Relaxed structures from a DFT study of interstitial Al at the Frank partial of vacancy type in Si (Fd-3m)

They can include metastable forms and reference structures, such as a clean host or a free molecule. Learned potentials proposed many of the starting structures, and made any amorphous part.

The defect in the dipole's cell (AlSi616, net moment 1 μB), relaxed in r2SCAN:
617
Lattice="21.269 -20.057 -2.2998 19.0102 20.057 1.6686 0 0 15.3992" pbc="T T T"
Si 31.846 -7.065 -0.55
Si 34.016 -6.04 -0.584
Si 34.022 -3.637 -0.608
Si 36.262 -2.783 -0.621
Si 29.447 -3.652 -0.543
Si 22.975 -13.421 -0.359
Si 22.989 -11.081 -0.362
Si 29.706 -10.614 -0.444
Si 25.21 -10.252 -0.391
Si 25.202 -7.924 -0.388
Si 20.732 -7.298 -0.355
Si 27.377 -7.032 -0.432
Si 27.39 -4.735 -0.409
Si 22.923 -4.222 -0.358
Si 18.608 -1.137 -0.367
Si 18.429 -17.28 -0.338
Si 20.7 -16.537 -0.346
Si 20.723 -14.191 -0.339
Si 16.198 -13.294 -0.301
Si 16.203 -10.938 -0.293
Si 18.482 -10.331 -0.328
Si 18.494 -8.015 -0.335
Si 14.014 -6.875 -0.293
Si 20.723 -4.991 -0.35
Si 14.032 -4.542 -0.328
Si 16.339 -4.167 -0.342
Si 22.768 -1.939 -0.299
Al 28.149 -1.659 -0.263
Si 11.755 -9.702 -0.194
Si 11.723 -7.317 -0.163
Si 24.877 -1.107 -0.239
Si 7.35 -6.049 -0.084
Si 24.813 1.156 -0.12
Si 7.384 -3.633 -0.043
Si 9.655 -2.885 -0.047
Si 2.813 -0.384 0.043
Si 27.069 1.455 0.032
Si 7.308 0.433 0.131
Si 9.544 -0.352 0.242
Si 32.965 -0.386 1.201
Si 30.808 0.607 1.17
Si 32.861 -2.849 1.298
Si 13.184 -1.367 1.276
Si 39.695 -0.382 1.303
Si 37.449 0.393 1.28
Si 30.721 -6.396 1.407
Si 30.728 -3.999 1.371
Si 15.463 -1.138 1.433
Si 30.652 3.047 1.434
Si 32.919 3.722 1.375
Si 32.938 6.122 1.408
Si 26.362 -13.28 1.543
Si 26.384 -10.91 1.532
Si 28.571 -9.923 1.5
Si 28.596 -7.547 1.491
Si 24.097 -7.175 1.546
Si 26.284 -3.936 1.52
Si 15.431 1.127 1.53
Si 28.55 7.371 1.484
Si 28.516 9.755 1.516
Si 21.854 -17.294 1.577
Si 24.113 -16.501 1.571
Si 17.314 -14.119 1.616
Si 24.132 -14.141 1.564
Si 19.589 -13.427 1.592
Si 19.611 -11.089 1.594
Si 21.862 -10.332 1.569
Si 15.107 -10.083 1.641
Si 21.874 -8.001 1.57
Si 15.103 -7.741 1.628
Si 17.393 -7.238 1.594
Si 17.415 -4.941 1.584
Si 24.092 -4.846 1.563
Si 19.633 -4.226 1.579
Si 12.961 -3.652 1.595
Si 19.624 -1.921 1.567
Si 21.77 -1.15 1.628
Si 17.538 1.949 1.605
Si 26.248 4.598 1.647
Si 26.26 6.927 1.614
Si 21.792 10.359 1.649
Si 24.072 10.986 1.615
Si 24.085 13.346 1.624
Si 12.833 -10.628 1.714
Si 26.089 -1.616 1.67
Si 21.696 1.15 1.684
Si 17.356 4.227 1.679
Si 23.949 4.186 1.659
Si 12.772 4.415 1.74
Si 19.556 5.006 1.669
Si 19.542 7.313 1.676
Si 14.984 7.806 1.715
Si 21.78 8.04 1.654
Si 15.012 10.166 1.717
Si 17.24 11.042 1.686
Si 17.266 13.395 1.684
Si 19.522 14.185 1.662
Si 19.55 16.536 1.669
Si 21.825 17.29 1.66
Si 8.406 -6.99 1.824
Si 10.651 -6.362 1.787
Si 10.656 -3.946 1.836
Si 23.837 1.914 1.792
Si 12.797 6.792 1.755
Si 10.555 10.586 1.769
Si 3.966 -3.551 1.91
Si 6.238 -2.803 1.899
Si 3.989 2.794 1.945
Si 10.691 3.137 1.933
Si 6.226 3.65 1.936
Si 6.234 6.042 1.911
Si 8.413 7.04 1.879
Si 6.19 -0.392 2.03
Si 27.685 0.125 1.955
Si 3.952 0.402 1.98
Si 10.566 0.673 2.225
Si 29.726 -0.636 2.903
Si 12.608 -0.122 3.144
Si 34.092 0.418 3.148
Si 34.012 -3.645 3.226
Si 29.585 -3.146 3.233
Si 36.256 -2.789 3.225
Si 36.318 -0.394 3.197
Si 31.859 -7.103 3.322
Si 34.017 -6.049 3.263
Si 34.034 2.836 3.277
Si 36.301 3.574 3.266
Si 29.71 -10.629 3.416
Si 27.466 -6.812 3.417
Si 27.5 -4.427 3.431
Si 16.461 -1.899 3.379
Si 14.222 1.582 3.45
Si 29.619 4.047 3.371
Si 29.615 6.445 3.402
Si 31.867 7.045 3.352
Si 18.437 -17.276 3.514
Si 20.709 -16.527 3.506
Si 20.736 -14.177 3.512
Si 22.991 -13.392 3.492
Si 16.179 -13.317 3.549
Si 23.019 -11.041 3.488
Si 18.472 -10.342 3.524
Si 25.248 -10.175 3.46
Si 18.486 -8.024 3.517
Si 25.277 -7.816 3.461
Si 20.723 -7.304 3.499
Si 20.717 -4.997 3.503
Si 14.032 -4.541 3.522
Si 16.338 -4.167 3.508
Si 22.917 -4.23 3.496
Si 18.605 -1.137 3.482
Si 18.541 1.163 3.535
Si 25.168 7.787 3.543
Si 25.164 10.129 3.532
Si 27.438 10.681 3.46
Si 16.191 -10.955 3.558
Si 14.013 -6.874 3.558
Si 22.773 -1.946 3.554
Si 24.893 -1.145 3.636
Si 20.682 1.935 3.597
Si 27.322 3.692 3.562
Si 13.972 3.866 3.64
Si 20.652 4.241 3.589
Si 16.16 4.819 3.614
Si 22.869 4.962 3.582
Si 16.152 7.146 3.631
Si 22.883 7.262 3.575
Si 18.378 7.995 3.605
Si 18.393 10.328 3.606
Si 13.869 10.886 3.647
Si 20.646 11.098 3.579
Si 13.891 13.265 3.635
Si 20.67 13.437 3.582
Si 16.119 14.138 3.611
Si 22.947 14.144 3.557
Si 16.138 16.502 3.603
Si 18.399 17.298 3.596
Si 11.753 -9.702 3.656
Si 11.723 -7.317 3.687
Si 24.871 1.126 3.708
Si 11.66 7.484 3.692
Si 11.693 9.873 3.69
Si 7.349 -6.047 3.764
Si 7.383 -3.632 3.806
Si 9.655 -2.884 3.802
Si 9.556 6.311 3.803
Si 2.812 -0.385 3.893
Si 0.565 0.388 3.869
Si 27.152 1.388 3.861
Si 7.363 2.867 3.864
Si 9.546 3.882 3.852
Si 7.308 0.434 3.981
Si 9.544 -0.352 4.092
Si 30.72 0.376 4.919
Si 32.957 -0.417 5.035
Si 13.189 -1.367 5.128
Si 37.454 0.395 5.132
Si 30.708 -6.327 5.224
Si 30.72 -3.887 5.175
Si 32.897 -2.858 5.159
Si 39.698 -0.383 5.156
Si 30.615 2.924 5.223
Si 32.885 3.667 5.217
Si 28.57 -9.893 5.338
Si 28.605 -7.502 5.33
Si 15.469 -1.138 5.287
Si 32.915 6.086 5.258
Si 28.544 7.384 5.345
Si 21.86 -17.29 5.426
Si 24.117 -16.495 5.42
Si 24.137 -14.133 5.413
Si 19.591 -13.423 5.44
Si 26.365 -13.267 5.39
Si 19.616 -11.085 5.443
Si 26.39 -10.891 5.379
Si 21.87 -10.32 5.417
Si 21.889 -7.988 5.417
Si 17.389 -7.24 5.444
Si 24.116 -7.146 5.393
Si 17.412 -4.943 5.434
Si 24.12 -4.817 5.407
Si 19.63 -4.228 5.43
Si 26.311 -3.87 5.385
Si 12.961 -3.651 5.446
Si 19.619 -1.922 5.416
Si 15.428 1.127 5.38
Si 28.512 9.764 5.373
Si 17.313 -14.122 5.465
Si 15.102 -10.089 5.49
Si 15.099 -7.745 5.477
Si 21.764 -1.154 5.475
Si 21.71 1.146 5.521
Si 17.535 1.948 5.454
Si 17.357 4.227 5.529
Si 23.948 4.178 5.502
Si 26.248 4.578 5.485
Si 19.557 5.005 5.518
Si 26.259 6.915 5.457
Si 19.541 7.312 5.525
Si 21.779 8.039 5.503
Si 21.791 10.359 5.499
Si 17.24 11.043 5.536
Si 24.07 10.99 5.462
Si 24.083 13.349 5.473
Si 17.266 13.395 5.533
Si 19.522 14.186 5.512
Si 19.55 16.536 5.518
Si 21.825 17.29 5.51
Si 12.828 -10.636 5.562
Si 10.65 -6.361 5.636
Si 26.086 -1.579 5.571
Si 23.858 1.902 5.609
Si 12.771 4.416 5.59
Si 12.796 6.793 5.606
Si 14.984 7.806 5.565
Si 15.012 10.167 5.566
Si 10.563 10.561 5.636
Si 8.404 -6.983 5.674
Si 10.656 -3.944 5.685
Si 6.238 -2.804 5.749
Si 8.416 7.03 5.736
Si 3.965 -3.551 5.76
Si 3.954 0.401 5.83
Si 3.99 2.792 5.796
Si 10.691 3.138 5.783
Si 6.227 3.647 5.788
Si 6.236 6.037 5.765
Si 6.191 -0.392 5.88
Si 27.693 0.136 5.855
Si 10.565 0.674 6.074
Si 29.718 -0.668 6.794
Si 36.309 -0.392 7.042
Si 12.606 -0.12 6.993
Si 34.071 0.409 6.99
Si 34.021 -6.045 7.115
Si 34.031 -3.647 7.089
Si 29.582 -3.141 7.096
Si 36.266 -2.787 7.079
Si 34.025 2.825 7.123
Si 36.297 3.571 7.112
Si 31.845 -7.052 7.152
Si 16.472 -1.899 7.233
Si 29.619 3.99 7.184
Si 29.617 6.411 7.235
Si 31.862 7.033 7.199
Si 22.993 -13.388 7.34
Si 23.022 -11.036 7.336
Si 29.707 -10.605 7.257
Si 25.251 -10.168 7.308
Si 25.283 -7.808 7.308
Si 20.73 -7.299 7.345
Si 27.474 -6.807 7.269
Si 27.508 -4.428 7.284
Si 22.928 -4.22 7.342
Si 18.619 -1.138 7.341
Si 14.222 1.582 7.3
Si 27.434 10.691 7.31
Si 18.44 -17.276 7.359
Si 20.711 -16.524 7.352
Si 20.738 -14.174 7.359
Si 16.181 -13.316 7.397
Si 16.193 -10.954 7.406
Si 18.475 -10.339 7.372
Si 18.491 -8.021 7.365
Si 14.013 -6.874 7.406
Si 20.727 -4.993 7.35
Si 14.031 -4.541 7.372
Si 16.337 -4.166 7.358
Si 22.763 -1.939 7.411
Si 18.545 1.161 7.378
Si 20.687 1.931 7.434
Si 27.315 3.692 7.412
Si 20.652 4.238 7.438
Si 22.87 4.953 7.43
Si 22.883 7.255 7.422
Si 25.165 7.789 7.381
Si 25.162 10.131 7.376
Si 20.646 11.099 7.428
Si 20.67 13.438 7.432
Si 22.947 14.144 7.407
Si 18.397 17.297 7.445
Si 11.753 -9.702 7.503
Si 11.723 -7.316 7.535
Si 24.87 -1.116 7.483
Si 13.973 3.865 7.489
Si 16.161 4.82 7.464
Si 16.153 7.147 7.481
Si 18.379 7.995 7.455
Si 18.393 10.328 7.456
Si 13.871 10.885 7.498
Si 13.893 13.266 7.486
Si 16.121 14.136 7.462
Si 16.136 16.5 7.451
Si 7.348 -6.047 7.616
Si 24.835 1.15 7.569
Si 11.665 7.476 7.55
Si 11.701 9.862 7.551
Si 7.383 -3.632 7.657
Si 9.655 -2.885 7.652
Si 2.816 -0.385 7.743
Si 0.572 0.39 7.718
Si 27.111 1.4 7.711
Si 7.363 2.865 7.716
Si 9.547 3.879 7.705
Si 9.559 6.306 7.658
Si 7.308 0.432 7.832
Si 9.545 -0.353 7.942
Si 30.726 0.37 8.779
Si 32.962 -0.418 8.895
Si 30.719 -3.88 9.037
Si 32.898 -2.858 9.014
Si 13.185 -1.367 8.975
Si 39.701 -0.381 9
Si 37.458 0.396 8.974
Si 30.707 -6.32 9.082
Si 15.463 -1.138 9.131
Si 30.614 2.923 9.065
Si 32.885 3.665 9.064
Si 32.916 6.086 9.106
Si 26.365 -13.266 9.238
Si 26.391 -10.889 9.227
Si 28.57 -9.89 9.188
Si 28.605 -7.498 9.185
Si 24.119 -7.142 9.24
Si 26.314 -3.863 9.232
Si 15.434 1.127 9.228
Si 28.543 7.381 9.175
Si 28.512 9.763 9.213
Si 21.857 -17.29 9.276
Si 24.115 -16.494 9.269
Si 17.318 -14.116 9.312
Si 24.137 -14.132 9.262
Si 19.594 -13.42 9.288
Si 19.619 -11.081 9.291
Si 21.873 -10.317 9.265
Si 15.106 -10.084 9.337
Si 21.892 -7.984 9.264
Si 15.102 -7.741 9.325
Si 17.392 -7.237 9.292
Si 17.415 -4.94 9.282
Si 24.123 -4.813 9.257
Si 19.635 -4.226 9.278
Si 12.961 -3.652 9.295
Si 19.638 -1.921 9.28
Si 17.542 1.948 9.301
Si 26.239 4.606 9.321
Si 26.254 6.934 9.297
Si 21.792 10.358 9.347
Si 24.071 10.987 9.312
Si 24.084 13.347 9.323
Si 12.832 -10.629 9.409
Si 26.102 -1.568 9.398
Si 21.79 -1.155 9.351
Si 21.685 1.145 9.372
Si 17.357 4.227 9.378
Si 23.944 4.183 9.361
Si 12.774 4.41 9.441
Si 19.557 5.005 9.366
Si 19.542 7.312 9.374
Si 14.986 7.806 9.415
Si 21.78 8.038 9.35
Si 15.014 10.168 9.418
Si 17.241 11.042 9.387
Si 17.266 13.395 9.384
Si 19.523 14.185 9.363
Si 19.547 16.535 9.369
Si 21.823 17.289 9.361
Si 8.406 -6.989 9.524
Si 10.65 -6.362 9.486
Si 10.656 -3.945 9.535
Si 23.821 1.909 9.467
Si 12.802 6.785 9.458
Si 10.556 10.595 9.473
Si 3.965 -3.553 9.61
Si 6.237 -2.804 9.599
Si 3.991 2.795 9.645
Si 10.694 3.132 9.633
Si 6.227 3.652 9.636
Si 6.237 6.045 9.612
Si 8.415 7.046 9.58
Si 6.19 -0.393 9.731
Si 27.689 0.167 9.695
Si 3.954 0.403 9.68
Si 10.567 0.67 9.925
Si 29.7 -0.64 10.659
Si 12.61 -0.122 10.844
Si 34.102 0.414 10.832
Si 36.258 -2.787 10.934
Si 36.327 -0.393 10.886
Si 31.846 -7.073 10.998
Si 34.015 -6.044 10.969
Si 34.012 -3.643 10.954
Si 29.57 -3.127 10.958
Si 34.04 2.832 10.966
Si 36.305 3.576 10.957
Si 29.616 4.034 11.009
Si 31.865 7.043 11.044
Si 29.71 -10.625 11.098
Si 27.466 -6.807 11.123
Si 27.496 -4.423 11.141
Si 16.459 -1.899 11.077
Si 14.227 1.58 11.15
Si 29.615 6.439 11.073
Si 18.434 -17.273 11.211
Si 20.707 -16.525 11.203
Si 20.736 -14.175 11.209
Si 22.992 -13.39 11.189
Si 16.193 -13.3 11.245
Si 23.02 -11.039 11.185
Si 18.48 -10.333 11.22
Si 25.248 -10.172 11.157
Si 18.493 -8.016 11.213
Si 25.278 -7.813 11.157
Si 20.731 -7.297 11.192
Si 20.725 -4.99 11.199
Si 14.032 -4.542 11.221
Si 16.338 -4.167 11.206
Si 22.928 -4.225 11.192
Si 18.603 -1.136 11.182
Si 18.543 1.164 11.233
Si 27.311 3.758 11.247
Si 25.168 7.788 11.236
Si 25.163 10.13 11.228
Si 27.437 10.682 11.16
Si 16.2 -10.942 11.254
Si 14.014 -6.874 11.256
Si 22.821 -1.941 11.284
Si 20.684 1.936 11.293
Si 13.975 3.863 11.341
Si 20.65 4.243 11.289
Si 16.162 4.819 11.314
Si 22.867 4.965 11.282
Si 16.154 7.147 11.332
Si 22.882 7.264 11.273
Si 18.38 7.994 11.305
Si 18.394 10.327 11.306
Si 13.87 10.887 11.348
Si 20.648 11.097 11.279
Si 13.89 13.267 11.34
Si 20.671 13.436 11.282
Si 16.119 14.137 11.313
Si 22.947 14.142 11.257
Si 16.136 16.501 11.308
Si 18.398 17.298 11.298
Si 11.754 -9.701 11.353
Si 11.723 -7.316 11.385
Si 24.952 -1.129 11.351
Si 24.798 1.14 11.417
Si 11.662 7.483 11.39
Si 11.696 9.873 11.387
Si 7.349 -6.049 11.465
Si 7.384 -3.634 11.507
Si 9.655 -2.886 11.502
Si 27.044 1.484 11.486
Si 9.547 3.879 11.549
Si 9.559 6.308 11.499
Si 2.812 -0.385 11.592
Si 0.566 0.39 11.568
Si 7.364 2.866 11.563
Si 7.309 0.432 11.68
Si 9.545 -0.353 11.792
Si 30.808 0.532 12.513
Si 32.978 -0.396 12.728
Si 13.185 -1.367 12.826
Si 37.452 0.398 12.83
Si 30.701 -6.345 12.92
Si 30.697 -3.911 12.881
Si 32.866 -2.844 12.878
Si 39.696 -0.381 12.854
Si 30.656 3.001 12.867
Si 32.919 3.707 12.904
Si 28.571 -9.919 13.026
Si 28.597 -7.541 13.024
Si 15.464 -1.139 12.984
Si 32.932 6.113 12.954
Si 28.548 7.374 13.035
Si 21.854 -17.293 13.126
Si 24.113 -16.5 13.118
Si 24.132 -14.14 13.11
Si 19.591 -13.424 13.138
Si 26.363 -13.279 13.085
Si 19.615 -11.084 13.14
Si 26.384 -10.908 13.074
Si 21.867 -10.327 13.115
Si 21.882 -7.993 13.112
Si 17.393 -7.237 13.142
Si 24.108 -7.162 13.091
Si 17.414 -4.94 13.132
Si 24.11 -4.83 13.109
Si 19.633 -4.226 13.127
Si 26.305 -3.9 13.107
Si 12.962 -3.652 13.145
Si 19.619 -1.92 13.113
Si 15.433 1.125 13.081
Si 28.516 9.757 13.067
Si 17.316 -14.115 13.163
Si 15.107 -10.084 13.188
Si 15.103 -7.741 13.175
Si 21.764 -1.149 13.175
Si 21.693 1.152 13.229
Si 17.54 1.949 13.155
Si 17.357 4.227 13.229
Si 23.946 4.193 13.207
Si 26.246 4.602 13.191
Si 19.557 5.005 13.219
Si 26.258 6.93 13.157
Si 19.543 7.312 13.225
Si 21.781 8.04 13.204
Si 21.792 10.359 13.199
Si 17.24 11.042 13.236
Si 24.072 10.986 13.163
Si 24.084 13.346 13.173
Si 17.266 13.395 13.234
Si 19.523 14.185 13.212
Si 19.55 16.535 13.219
Si 21.825 17.289 13.21
Si 12.831 -10.628 13.261
Si 10.651 -6.363 13.336
Si 26.205 -1.554 13.318
Si 23.832 1.922 13.328
Si 12.772 4.415 13.289
Si 12.797 6.793 13.304
Si 14.985 7.807 13.264
Si 15.012 10.168 13.267
Si 10.557 10.58 13.317
Si 8.406 -6.989 13.374
Si 10.657 -3.946 13.385
Si 6.238 -2.804 13.449
Si 8.416 7.033 13.424
Si 3.966 -3.552 13.46
Si 3.952 0.401 13.529
Si 27.753 0.419 13.493
Si 3.99 2.792 13.493
Si 10.691 3.138 13.482
Si 6.226 3.648 13.484
Si 6.236 6.038 13.458
Si 6.19 -0.393 13.579
Si 10.565 0.673 13.774
Si 29.853 -0.071 14.494
Si 36.308 -0.388 14.741
Si 12.607 -0.12 14.693
Si 34.078 0.428 14.691
Si 34.024 2.847 14.824
Si 36.297 3.577 14.812
Si 16.464 -1.899 14.929
Si 29.639 3.996 14.884
Si 29.622 6.412 14.931
Si 31.867 7.044 14.897
Si 14.223 1.582 14.999
Si 27.438 10.683 15.01
Si 18.545 1.163 15.084
Si 20.686 1.936 15.148
Si 27.324 3.733 15.121
Si 20.651 4.242 15.14
Si 22.869 4.962 15.135
Si 22.884 7.262 15.126
Si 25.169 7.786 15.091
Si 25.164 10.128 15.081
Si 20.647 11.099 15.129
Si 20.671 13.437 15.132
Si 22.948 14.143 15.107
Si 18.399 17.299 15.146
Si 13.972 3.866 15.189
Si 16.16 4.82 15.164
Si 16.153 7.147 15.181
Si 11.661 7.484 15.242
Si 18.379 7.995 15.155
Si 11.694 9.873 15.238
Si 18.393 10.328 15.156
Si 13.869 10.887 15.198
Si 13.89 13.267 15.189
Si 16.119 14.137 15.162
Si 16.139 16.502 15.155
Si 0.566 0.388 15.418
Si 7.362 2.867 15.413
Si 9.546 3.882 15.401
Si 9.556 6.311 15.352
